Relaxed crystal structures

Sr5Ta4O15 (P-3m1), relaxed in HSE06:
{"group": "P-3m1", "cell": {"a": 5.659, "c": 11.553}, "sites": [["Sr", "1a", 0, 0, 0], ["Sr", "2d", "1/3", "2/3", 0.2228], ["Sr", "2d", "1/3", "2/3", 0.5575], ["Ta", "2c", 0, 0, 0.3166], ["Ta", "2d", "1/3", "2/3", 0.8957], ["O", "3e", 0.5, 0, 0], ["O", "6i", 0.1653, 0.8347, 0.808], ["O", "6i", 0.1681, 0.8319, 0.3898]]}

Ca2Ta2O7 (Fd-3m), relaxed in HSE06:
{"group": "Fd-3m", "origin": 2, "cell": {"a": 10.431}, "sites": [["Ca", "16c", 0, 0, 0], ["Ta", "16d", 0.5, 0.5, 0.5], ["O", "8a", 0.125, 0.125, 0.125], ["O", "48f", 0.4332, 0.125, 0.125]]}

SrPbO3 (Pnma), relaxed in HSE06:
{"group": "Pnma", "cell": {"a": 5.978, "b": 8.325, "c": 5.852}, "sites": [["Sr", "4c", 0.0469, 0.25, 0.488], ["Pb", "4a", 0, 0, 0], ["O", "4c", 0.465, 0.25, 0.5944], ["O", "8d", 0.2058, 0.55, 0.7031]]}

SrSiO3 (P-1), relaxed in HSE06:
{"group": "P-1", "cell": {"a": 6.968, "b": 6.98, "c": 9.753, "alpha": 69.11, "beta": 83.48, "gamma": 75.27}, "sites": [["Sr", "2i", 0.0828, 0.4063, 0.3397], ["Sr", "2i", 0.2385, 0.2522, 0.9967], ["Sr", "2i", 0.4146, 0.7642, 0.3456], ["Si", "2i", 0.0396, 0.0202, 0.706], ["Si", "2i", 0.2687, 0.7688, 0.9781], ["Si", "2i", 0.3792, 0.668, 0.7063], ["O", "2i", 0.0368, 0.7378, 0.3923], ["O", "2i", 0.1351, 0.6021, 0.0565], ["O", "2i", 0.1406, 0.0976, 0.2602], ["O", "2i", 0.1339, 0.9929, 0.8628], ["O", "2i", 0.2265, 0.8978, 0.6232], ["O", "2i", 0.2697, 0.4793, 0.737], ["O", "2i", 0.3837, 0.8358, 0.0798], ["O", "2i", 0.4321, 0.366, 0.4006], ["O", "2i", 0.4357, 0.6872, 0.8602]]}

LaTaO4 (Cmc21), relaxed in HSE06:
{"group": "Cmc2_1", "cell": {"a": 3.94, "b": 14.791, "c": 5.638}, "sites": [["La", "4a", 0, 0.1737, 0], ["Ta", "4a", 0, 0.4153, 0.049], ["O", "4a", 0, 0.0876, 0.5844], ["O", "4a", 0, 0.3018, 0.2561], ["O", "4a", 0, 0.337, 0.7828], ["O", "4a", 0, 0.4705, 0.3897]]}

BiTaO4 (P-1), relaxed in HSE06:
{"group": "P-1", "cell": {"a": 5.587, "b": 7.708, "c": 7.82, "alpha": 102.43, "beta": 90.22, "gamma": 93.56}, "sites": [["Bi", "2i", 0.2123, 0.1626, 0.3798], ["Bi", "2i", 0.2715, 0.1174, 0.8752], ["Ta", "2i", 0.2586, 0.6737, 0.3099], ["Ta", "2i", 0.2753, 0.6572, 0.8084], ["O", "2i", 0.0457, 0.848, 0.8501], ["O", "2i", 0.0637, 0.8913, 0.3261], ["O", "2i", 0.0553, 0.4584, 0.7802], ["O", "2i", 0.2113, 0.671, 0.548], ["O", "2i", 0.3387, 0.6861, 0.0521], ["O", "2i", 0.4274, 0.4532, 0.2686], ["O", "2i", 0.4556, 0.1676, 0.6388], ["O", "2i", 0.4896, 0.106, 0.1794]]}

Sr3MgTa2O9 (P-3m1), relaxed in HSE06:
{"group": "P-3m1", "cell": {"a": 5.654, "c": 6.953}, "sites": [["Sr", "1a", 0, 0, 0], ["Sr", "2d", "1/3", "2/3", 0.3381], ["Mg", "1b", 0, 0, 0.5], ["Ta", "2d", "1/3", "2/3", 0.8213], ["O", "3e", 0.5, 0, 0], ["O", "6i", 0.1696, 0.8304, 0.6726]]}

SrHfO3 (I4/mcm), relaxed in HSE06:
{"group": "I4/mcm", "cell": {"a": 5.746, "c": 8.288}, "sites": [["Sr", "4b", 0, 0.5, 0.25], ["Hf", "4c", 0, 0, 0], ["O", "4a", 0, 0, 0.25], ["O", "8h", 0.1959, 0.6959, 0]]}
